Relaxed crystal structures

FeCrO4 (Cmmm), relaxed in r2SCAN+U:
{"group": "Cmmm", "cell": {"a": 6.428, "b": 6.257, "c": 2.921}, "sites": [["Fe", "2a", 0, 0, 0], ["Cr", "2c", 0.5, 0, 0.5], ["O", "4g", 0.312, 0, 0], ["O", "4j", 0, 0.2083, 0.5]]}

FeCrO4 (P2/c), relaxed in r2SCAN+U:
{"group": "P2/c", "cell": {"a": 5.046, "b": 4.885, "c": 5.287, "beta": 109.14}, "sites": [["Fe", "2f", 0.5, 0.6607, 0.25], ["Cr", "2e", 0, 0.1527, 0.25], ["O", "4g", 0.2296, 0.0256, 0.6031], ["O", "4g", 0.2547, 0.4317, 0.376]]}

FeCrO4 (Pc), relaxed in r2SCAN+U:
{"group": "Pc", "cell": {"a": 4.467, "b": 5.399, "c": 4.857, "beta": 91.53}, "sites": [["Fe", "2a", 0, 0.1761, 0], ["Cr", "2a", 0.4905, 0.334, 0.5084], ["O", "2a", 0.2187, 0.1248, 0.342], ["O", "2a", 0.2558, 0.3929, 0.7984], ["O", "2a", 0.6904, 0.3836, 0.159], ["O", "2a", 0.7377, 0.1305, 0.6377]]}

NiFeO3 (P-1), relaxed in r2SCAN+U:
{"group": "P-1", "cell": {"a": 5.488, "b": 5.259, "c": 5.299, "alpha": 56.27, "beta": 53.9, "gamma": 56.51}, "sites": [["Fe", "2i", 0.3609, 0.3548, 0.3582], ["Ni", "2i", 0.1546, 0.1578, 0.1542], ["O", "2i", 0.5722, 0.942, 0.2403], ["O", "2i", 0.2467, 0.5445, 0.9531], ["O", "2i", 0.9461, 0.2373, 0.5556]]}

NiFe3MoO8 (Cm), relaxed in r2SCAN+U:
{"group": "Cm", "cell": {"a": 10.143, "b": 6.079, "c": 6.052, "beta": 125.77}, "sites": [["Ni", "2a", 0, 0, 0], ["Fe", "2a", 0.0033, 0, 0.5346], ["Fe", "4b", 0.2339, 0.231, 0.9928], ["Mo", "2a", 0.6199, 0, 0.3805], ["O", "2a", 0.2415, 0, 0.2163], ["O", "2a", 0.2411, 0, 0.7763], ["O", "2a", 0.7421, 0, 0.7608], ["O", "2a", 0.743, 0, 0.2385], ["O", "4b", 0.003, 0.222, 0.754], ["O", "4b", 0.4994, 0.2584, 0.2597]]}

MnFeO4 (Imma), relaxed in r2SCAN+U:
{"group": "Imma", "cell": {"a": 5.72, "b": 5.687, "c": 7.955}, "sites": [["Fe", "4a", 0, 0, 0], ["Mn", "4c", 0.25, 0.25, 0.25], ["O", "8h", 0, 0.0283, 0.2353], ["O", "8i", 0.2189, 0.25, 0.0131]]}

FeO2 (I41/amd), relaxed in r2SCAN+U:
{"group": "I4_1/amd", "origin": 2, "cell": {"a": 5.59, "c": 8.965}, "sites": [["Fe", "8c", 0, 0, 0], ["O", "16h", 0, 0.0309, 0.7628]]}

MnFeO4 (Imma), relaxed in HSE06:
{"group": "Imma", "cell": {"a": 5.7, "b": 5.67, "c": 7.859}, "sites": [["Fe", "4a", 0, 0, 0], ["Mn", "4c", 0.25, 0.25, 0.25], ["O", "8h", 0, 0.0299, 0.2351], ["O", "8i", 0.2164, 0.25, 0.0121]]}

CoFe3Mo4O16 (Cm), relaxed in r2SCAN+U:
{"group": "Cm", "cell": {"a": 10.292, "b": 9.402, "c": 7.082, "beta": 106.26}, "sites": [["Fe", "4b", 0, 0.182, 0], ["Fe", "2a", 0.206, 0, 0.357], ["Co", "2a", 0.7997, 0, 0.6452], ["Mo", "4b", 0.0032, 0.2494, 0.5017], ["Mo", "2a", 0.2675, 0, 0.8998], ["Mo", "2a", 0.7329, 0, 0.1008], ["O", "2a", 0.1404, 0, 0.0376], ["O", "2a", 0.8589, 0, 0.9595], ["O", "2a", 0.1938, 0, 0.6431], ["O", "2a", 0.804, 0, 0.3583], ["O", "4b", 0.0433, 0.1525, 0.3041], ["O", "4b", 0.9575, 0.154, 0.6962], ["O", "4b", 0.1362, 0.3466, 0.0359], ["O", "4b", 0.8639, 0.3462, 0.9643], ["O", "4b", 0.1443, 0.3538, 0.6076], ["O", "4b", 0.864, 0.3563, 0.3945]]}
